Relaxed structures: I-42d CuAlTe2(110) on P3221 SiO2(01-11)

2 cells of CuAlTe2(110) on 3 of SiO2(01-11), with [1-11] along [1-213]; the film is strained by −0.3% and −1.4% in the plane and +0.7% along its normal. The learned potential PET-MAD placed the film on the substrate, for up to three pairs of terminations. DFT then relaxed up to 6 Å on each side of the interface, with the rest of the substrate held and the rest of the film rigid, and the same atoms of each slab alone.

The interface (18 Al, 18 Cu, 108 O, 54 Si and 36 Te atoms), relaxed in r2SCAN+rVV10:
234
Lattice="-2.437 6.8404 0 -12.185 -6.8404 0 0 0 51.2" pbc="T T F"
O -13.514 -1.362 6.52
O -8.64 -1.362 6.52
O -3.766 -1.362 6.52
O -10.377 -3.368 7.319
O -7.94 3.472 7.319
O -3.065 3.472 7.319
Si -9.454 -2.025 7.634
Si -4.58 -2.025 7.634
Si -2.143 4.815 7.634
O -12.298 -5.225 7.784
O -9.861 1.616 7.784
O -4.987 1.616 7.784
Si -10.875 -4.575 8.204
Si -8.438 2.265 8.204
Si -3.564 2.265 8.204
O -12.319 0.99 8.332
O -7.445 0.99 8.332
O -2.571 0.99 8.332
O -10.539 -0.976 8.423
O -5.665 -0.976 8.423
O -3.228 5.864 8.423
Si -10.815 0.562 8.489
Si -5.941 0.562 8.489
Si -1.067 0.562 8.489
O -13.479 -2.534 8.992
O -8.605 -2.534 8.992
O -6.168 4.306 8.992
O -11.085 -4.132 9.765
O -8.648 2.708 9.765
O -3.774 2.708 9.765
O -10.47 0.84 10.435
O -5.596 0.84 10.435
O -0.722 0.84 10.435
Si -13.465 -2.137 10.523
Si -8.591 -2.137 10.523
Si -6.154 4.703 10.523
O -12.473 -0.868 10.807
O -7.599 -0.867 10.807
O -2.725 -0.868 10.807
Si -12.012 -4.604 10.957
Si -9.575 2.236 10.957
Si -4.701 2.236 10.957
O -10.006 -1.704 11.158
O -5.132 -1.704 11.158
O -2.695 5.136 11.158
O -13.042 -3.454 11.386
O -8.168 -3.454 11.386
Si -11.025 -0.511 11.377
Si -6.151 -0.511 11.377
Si -1.277 -0.511 11.377
O -5.731 3.386 11.386
O -11.078 -4.918 12.212
O -8.641 1.922 12.212
O -3.767 1.922 12.212
O -11.078 -0.194 12.953
O -6.204 -0.194 12.953
O -1.33 -0.194 12.953
Si -11.053 -4.657 13.808
Si -8.616 2.183 13.808
Si -3.742 2.183 13.808
O -12.947 -1.725 13.956
O -8.073 -1.725 13.956
O -3.199 -1.725 13.956
O -10.093 -3.396 14.128
O -7.656 3.445 14.128
O -2.782 3.444 14.128
Si -12.012 -0.438 14.243
Si -7.138 -0.438 14.243
Si -2.264 -0.438 14.243
O -12.53 -4.321 14.358
O -10.093 2.519 14.358
O -5.219 2.519 14.358
O -12.947 0.849 14.531
O -8.073 0.849 14.531
O -3.199 0.849 14.531
Si -13.49 -3.06 14.679
Si -8.616 -3.06 14.679
Si -6.179 3.78 14.679
O -11.078 -0.683 15.534
O -6.204 -0.683 15.534
O -1.33 -0.683 15.534
O -13.515 -2.799 16.274
O -8.641 -2.799 16.274
O -6.204 4.042 16.274
Si -11.053 -0.421 17.129
Si -6.179 -0.421 17.129
Si -1.305 -0.421 17.129
O -10.51 -4.33 17.278
O -8.073 2.51 17.278
O -3.199 2.51 17.278
O -10.093 0.84 17.45
O -5.219 0.84 17.45
O -0.345 0.84 17.45
Si -9.575 -3.043 17.565
Si -7.138 3.797 17.565
Si -2.264 3.797 17.565
O -12.53 -0.085 17.68
O -7.656 -0.085 17.68
O -2.782 -0.085 17.68
O -10.51 -1.756 17.852
O -5.636 -1.756 17.852
O -3.199 5.085 17.852
Si -11.053 -5.665 18
Si -8.616 1.176 18
Si -3.742 1.176 18
O -8.641 -3.287 18.856
O -6.204 3.553 18.856
O -1.33 3.553 18.856
O -11.078 -5.403 19.596
O -8.641 1.437 19.596
O -3.767 1.437 19.596
Si -8.57 -3.01 20.444
Si -13.491 -3.025 20.461
O -10.58 -0.07 20.512
Si -6.138 3.856 20.46
O -7.6 -1.751 20.726
O -12.526 -1.763 20.767
O -5.16 5.106 20.814
O -10.06 -2.67 20.95
O -5.567 -0.071 20.876
O -0.643 -0.106 20.884
Si -9.597 1.168 20.859
Si -4.638 1.25 20.941
Si -11.937 -5.602 20.963
O -5.18 -2.663 21.004
O -2.763 4.14 21.057
O -12.928 -4.349 21.169
O -8.021 -4.338 21.186
O -5.607 2.516 21.161
Si -11.036 -1.422 21.273
Si -6.169 -1.462 21.429
Si -3.711 5.378 21.501
O -8.648 0.762 22.088
O -3.54 1.192 22.109
O -10.936 -5.63 22.234
O -10.967 -1.183 22.86
O -6.356 -1.446 23.026
O -3.788 5.475 23.121
Si -8.588 1.118 23.658
Si -3.643 1.404 23.708
Si -10.936 -5.557 23.852
O -7.665 2.397 23.881
O -5.902 4.212 23.998
O -12.693 -2.696 24.115
O -10.104 1.491 24.107
O -5.154 1.725 24.106
Si -11.771 -1.361 24.246
O -2.625 2.597 24.155
Si -4.895 5.423 24.327
O -12.423 -5.299 24.443
O -10.018 -4.305 24.383
O -12.766 -0.086 24.416
O -3.229 -0.001 24.353
Si -7.055 -1.385 24.475
O -8.116 -0.167 24.497
Si -6.281 2.765 24.706
O -7.89 -2.753 24.787
Si -1.166 2.843 24.826
Si -8.494 -4.223 24.893
O -10.729 -1.421 25.468
O -5.935 -1.119 25.596
O -4.394 5.271 25.864
Cu -6.782 2.764 26.906
Al -11.026 -0.921 27.086
Al -2.921 -1.052 27.204
Te -3.384 1.543 27.172
Cu -1.176 2.811 27.176
Te -13.493 -1.552 27.292
Te -10.461 1.726 27.256
Te -5.494 -1.881 27.372
Te -9.444 -1.628 29.145
Te -11.96 -5.159 29.167
Cu -6.958 -0.932 29.189
Te -6.926 1.629 29.23
Al -9.501 -4.225 29.264
Al -4.417 2.4 29.393
Te -4.507 5.01 29.533
Cu -2.155 5.971 29.56
Al -13.052 -4.333 31.435
Te -5.821 -1.717 31.368
Cu -10.537 -0.89 31.367
Te -10.704 1.673 31.417
Al -8.197 2.497 31.397
Te -12.969 -1.716 31.491
Cu -3.408 -0.959 31.5
Te -3.3 1.575 31.58
Te -9.454 -1.784 33.546
Te -4.58 5.056 33.546
Te -11.847 -5.136 33.62
Cu -9.418 -4.34 33.58
Al -14.295 -0.912 33.584
Al -6.984 -0.912 33.584
Te -6.973 1.704 33.62
Cu -4.544 2.501 33.58
Cu -13.074 -4.34 35.724
Al -10.639 -0.912 35.724
Al -3.329 -0.912 35.724
Te -10.63 1.704 35.689
Te -3.319 1.704 35.689
Cu -8.2 2.5 35.724
Te -13.11 -1.785 35.763
Te -5.799 -1.785 35.763
Te -11.891 -5.204 37.831
Te -7.017 1.636 37.831
Al -9.421 -4.333 37.87
Te -9.41 -1.716 37.905
Cu -14.292 -0.92 37.865
Cu -6.981 -0.92 37.865
Al -4.547 2.508 37.87
Te -4.536 5.124 37.905
Al -13.045 -4.309 39.997
Te -13.089 -1.702 39.972
Te -5.778 -1.702 39.972
Cu -10.639 -0.941 40.041
Cu -3.328 -0.941 40.041
Te -10.638 1.632 40.05
Te -3.327 1.632 40.05
Al -8.171 2.532 39.997
Te -11.795 -5.14 42.129
Te -9.47 -1.916 42.111
Al -7.063 -0.916 42.148
Te -6.921 1.701 42.129
Te -4.596 4.925 42.111
Al -2.189 5.925 42.148
Cu -9.22 -4.644 42.374
Cu -4.346 2.196 42.374
Al -11.017 -0.371 43.524
Al -3.706 -0.371 43.524
Cu -8.618 2.799 43.62
Cu -1.307 2.799 43.62
Te -13.158 -1.608 44.329
Te -5.847 -1.608 44.329
Te -10.651 1.818 44.692
Te -3.34 1.818 44.692

The strained slab of I-42d CuAlTe2(110) alone (18 Al, 18 Cu and 36 Te atoms), relaxed in r2SCAN+rVV10:
72
Lattice="-2.437 6.8404 0 -12.185 -6.8404 0 0 0 32" pbc="T T F"
Te -13.236 -1.836 7.035
Te -5.925 -1.836 7.034
Te -10.804 1.66 7.393
Te -3.493 1.66 7.392
Cu -8.617 2.762 8.086
Cu -1.306 2.761 8.084
Al -11.283 -0.771 8.199
Al -3.97 -0.772 8.195
Cu -13.968 -1.031 9.345
Cu -6.658 -1.032 9.345
Te -11.884 -5.283 9.582
Al -9.449 -4.292 9.58
Te -9.303 -1.688 9.615
Te -7.009 1.557 9.582
Al -4.574 2.548 9.579
Te -4.429 5.152 9.615
Te -13.065 -1.776 11.668
Te -5.755 -1.777 11.668
Cu -10.626 -0.945 11.686
Cu -3.315 -0.945 11.686
Al -8.23 2.44 11.724
Al -0.92 2.44 11.725
Te -10.715 1.614 11.757
Te -3.404 1.614 11.756
Te -9.474 -1.819 13.821
Te -4.6 5.022 13.821
Te -11.867 -5.171 13.895
Cu -9.438 -4.374 13.855
Al -7.003 -0.947 13.86
Te -6.993 1.669 13.895
Cu -4.564 2.466 13.855
Al -2.129 5.893 13.86
Te -13.129 -1.82 16.038
Te -5.818 -1.82 16.038
Al -10.659 -0.947 15.999
Al -3.348 -0.947 15.999
Te -10.65 1.669 15.964
Te -3.338 1.669 15.964
Cu -8.219 2.465 16
Cu -0.908 2.465 16
Te -11.911 -5.239 18.106
Al -9.441 -4.367 18.145
Cu -7.001 -0.954 18.14
Te -7.037 1.601 18.106
Al -4.566 2.473 18.145
Cu -2.127 5.886 18.14
Te -9.43 -1.751 18.181
Te -4.556 5.09 18.181
Te -13.109 -1.737 20.248
Te -5.798 -1.737 20.248
Al -13.064 -4.343 20.272
Cu -10.658 -0.976 20.316
Cu -3.347 -0.975 20.316
Te -10.657 1.597 20.325
Te -3.346 1.597 20.325
Al -8.19 2.497 20.272
Te -11.814 -5.174 22.404
Te -9.49 -1.95 22.386
Al -7.083 -0.95 22.423
Te -6.94 1.666 22.404
Te -4.616 4.89 22.386
Al -2.209 5.89 22.423
Cu -9.239 -4.679 22.649
Cu -4.365 2.162 22.649
Al -11.036 -0.406 23.799
Al -3.725 -0.406 23.799
Cu -8.637 2.764 23.896
Cu -1.326 2.764 23.896
Te -13.178 -1.642 24.604
Te -5.867 -1.642 24.604
Te -10.67 1.784 24.967
Te -3.359 1.784 24.967
